Relaxed structures from a DFT study of N on As's site next to O on As's site in GaAs (F-43m)

They can include metastable forms, forms that only their symmetry keeps from distorting, and reference structures, such as a clean host or a free molecule. Many lattices were held, and may come from another functional. Learned potentials proposed many of the starting structures, and made any amorphous part.

A supercell with the defect (106 As, 108 Ga, 1 N and 1 O atoms, charge +1), relaxed in r2SCAN:
216
Lattice="0 0 -17.0037 17.0042 0 0 0 -17.0043 0" pbc="T T T"
Ga 2.834 -14.169 -16.994
Ga 14.192 -14.192 -16.994
Ga 14.169 -2.834 -16.994
Ga 2.318 -2.318 -16.973
As 1.397 -15.632 -15.652
As 4.256 -6.993 -15.706
As 6.993 -4.256 -15.706
As 1.39 -4.17 -15.67
As 4.17 -1.39 -15.67
As 15.631 -1.397 -15.652
As 7.076 -15.6 -15.596
As 12.748 -15.589 -15.592
As 4.25 -12.752 -15.587
As 9.914 -12.757 -15.595
As 15.589 -12.748 -15.591
As 1.421 -9.918 -15.589
As 7.081 -9.917 -15.598
As 12.757 -9.914 -15.595
As 9.916 -7.081 -15.598
As 15.6 -7.076 -15.596
As 12.752 -4.25 -15.587
As 9.918 -1.421 -15.589
Ga 2.801 -16.972 -14.165
Ga 14.194 -16.994 -14.198
Ga 5.666 -14.174 -14.178
Ga 11.331 -14.171 -14.17
Ga 16.994 -14.194 -14.198
Ga 2.836 -11.333 -14.17
Ga 8.499 -11.336 -14.173
Ga 14.171 -11.331 -14.17
Ga 0.009 -8.494 -14.178
Ga 11.336 -8.499 -14.173
Ga 5.667 -8.446 -14.232
Ga 8.446 -5.667 -14.232
Ga 14.174 -5.666 -14.178
Ga 2.865 -5.608 -14.239
Ga 5.608 -2.865 -14.239
Ga 11.333 -2.836 -14.17
Ga 16.972 -2.801 -14.165
Ga 8.494 -0.009 -14.178
As 4.248 -15.587 -12.755
As 9.911 -15.594 -12.756
As 15.588 -15.588 -12.752
As 1.416 -12.766 -12.768
As 7.082 -12.758 -12.758
As 12.753 -12.753 -12.755
As 4.255 -9.885 -12.789
As 9.92 -9.92 -12.758
As 15.594 -9.911 -12.756
As 7.078 -7.078 -12.767
As 12.758 -7.082 -12.758
As 1.435 -7.041 -12.807
As 9.885 -4.256 -12.789
As 4.242 -4.242 -12.758
As 15.586 -4.248 -12.755
As 1.411 -1.411 -12.751
As 7.041 -1.435 -12.807
As 12.765 -1.416 -12.768
Ga 5.664 -11.328 -11.352
Ga 2.838 -8.481 -11.359
Ga 11.328 -5.664 -11.352
Ga 8.48 -2.838 -11.359
Ga 17.001 -17.001 -11.323
Ga 2.827 -14.171 -11.331
Ga 8.497 -14.176 -11.333
Ga 14.169 -14.169 -11.333
Ga 0.003 -11.336 -11.338
Ga 11.337 -11.337 -11.337
Ga 8.502 -8.502 -11.346
Ga 14.176 -8.497 -11.333
Ga 0.017 -5.659 -11.348
Ga 5.667 -5.667 -11.339
Ga 2.826 -2.826 -11.33
Ga 14.171 -2.827 -11.331
Ga 5.659 -0.017 -11.348
Ga 11.336 -0.003 -11.338
As 1.42 -15.59 -9.907
As 7.075 -15.604 -9.921
As 12.753 -15.592 -9.916
As 4.252 -12.758 -9.913
As 9.919 -12.758 -9.922
As 15.592 -12.753 -9.916
As 1.424 -9.907 -9.918
As 7.085 -9.923 -9.928
As 12.758 -9.919 -9.922
As 4.248 -7.08 -9.919
As 9.923 -7.086 -9.928
As 15.603 -7.075 -9.921
As 12.758 -4.252 -9.913
As 1.42 -4.249 -9.915
As 7.08 -4.249 -9.919
As 4.248 -1.42 -9.915
As 9.907 -1.424 -9.918
As 15.589 -1.42 -9.907
Ga 0.003 -14.169 -8.49
Ga 5.659 -14.204 -8.48
Ga 11.333 -14.176 -8.5
Ga 2.835 -11.343 -8.485
Ga 8.502 -11.345 -8.506
Ga 14.175 -11.333 -8.5
Ga 0.014 -8.477 -8.481
Ga 5.668 -8.511 -8.512
Ga 11.345 -8.503 -8.506
Ga 2.84 -5.66 -8.491
Ga 8.511 -5.669 -8.512
Ga 14.204 -5.659 -8.48
Ga 0.012 -2.832 -8.484
Ga 5.66 -2.84 -8.491
Ga 11.343 -2.835 -8.485
Ga 2.831 -0.012 -8.484
Ga 8.477 -0.015 -8.481
Ga 14.169 -0.003 -8.49
As 9.914 -15.599 -7.083
As 15.589 -15.589 -7.078
As 7.084 -12.77 -7.087
As 12.755 -12.756 -7.086
As 4.252 -9.913 -7.075
As 9.928 -9.928 -7.092
As 15.599 -9.914 -7.083
As 7.103 -7.103 -7.106
As 12.77 -7.084 -7.087
As 4.252 -4.252 -7.067
As 9.913 -4.253 -7.075
As 1.424 -1.424 -7.059
As 4.249 -15.642 -7.029
As 1.428 -12.782 -7.05
As 1.429 -7.043 -7.037
As 15.642 -4.249 -7.029
As 7.043 -1.429 -7.037
As 12.782 -1.428 -7.05
Ga 17.001 -17.002 -5.652
Ga 8.494 -14.192 -5.66
Ga 14.17 -14.171 -5.665
Ga 5.667 -11.355 -5.675
Ga 0.008 -11.334 -5.663
Ga 11.342 -11.342 -5.666
Ga 8.515 -8.516 -5.677
Ga 14.192 -8.494 -5.66
Ga 5.695 -5.695 -5.694
Ga 11.355 -5.667 -5.675
Ga 11.334 -0.008 -5.663
Ga 2.837 -14.229 -5.611
Ga 2.839 -8.486 -5.648
Ga 2.839 -2.839 -5.626
Ga 8.486 -2.839 -5.647
Ga 14.228 -2.837 -5.611
Ga 0.072 -5.615 -5.539
Ga 5.614 -0.072 -5.539
As 12.752 -15.593 -4.252
As 15.592 -12.752 -4.252
As 7.101 -9.949 -4.269
As 9.949 -7.101 -4.269
As 1.416 -15.671 -4.167
As 7.066 -15.613 -4.227
As 4.244 -12.762 -4.245
As 9.92 -12.768 -4.25
As 1.428 -9.912 -4.244
As 12.768 -9.92 -4.25
As 4.299 -7.08 -4.239
As 15.613 -7.066 -4.227
As 7.08 -4.299 -4.239
As 12.762 -4.244 -4.245
As 9.912 -1.428 -4.244
As 15.671 -1.416 -4.167
As 1.534 -4.163 -4.042
As 4.163 -1.534 -4.042
Ga 5.696 -8.539 -2.857
Ga 8.539 -5.696 -2.857
Ga 0.004 -14.172 -2.842
Ga 5.614 -14.218 -2.833
Ga 11.325 -14.195 -2.828
Ga 8.498 -11.363 -2.832
Ga 2.837 -11.338 -2.827
Ga 14.195 -11.326 -2.828
Ga 11.363 -8.498 -2.832
Ga 0.072 -8.443 -2.826
Ga 14.218 -5.614 -2.833
Ga 11.337 -2.837 -2.827
Ga 8.443 -0.072 -2.825
Ga 14.172 -0.004 -2.842
Ga 3.13 -5.555 -2.711
Ga 5.555 -3.13 -2.711
Ga 0.203 -2.605 -2.594
Ga 2.605 -0.203 -2.595
O 4.563 -4.562 -1.697
As 7.096 -7.096 -1.466
As 4.161 -15.654 -1.414
As 9.884 -15.629 -1.423
As 15.615 -15.615 -1.437
As 1.418 -12.756 -1.417
As 7.055 -12.787 -1.423
As 12.768 -12.768 -1.42
As 4.255 -9.918 -1.42
As 9.921 -9.921 -1.424
As 15.628 -9.884 -1.423
As 12.787 -7.056 -1.423
As 1.527 -6.99 -1.412
As 9.917 -4.255 -1.42
As 15.654 -4.161 -1.414
As 6.99 -1.528 -1.412
As 12.756 -1.418 -1.417
N 1.343 -1.343 -1.379
Ga 5.575 -5.575 -0.289
Ga 0.113 -0.113 -0.192
Ga 5.655 -16.994 -0.031
Ga 8.495 -14.183 -0.007
Ga 0.006 -11.332 -0.006
Ga 5.666 -11.343 -0.008
Ga 11.344 -11.344 -0.003
Ga 2.832 -8.501 -0.001
Ga 8.501 -8.501 -0.002
Ga 14.183 -8.495 -0.007
Ga 11.343 -5.666 -0.008
Ga 16.994 -5.656 -0.031
Ga 8.501 -2.832 -0.001
Ga 11.331 -0.007 -0.006
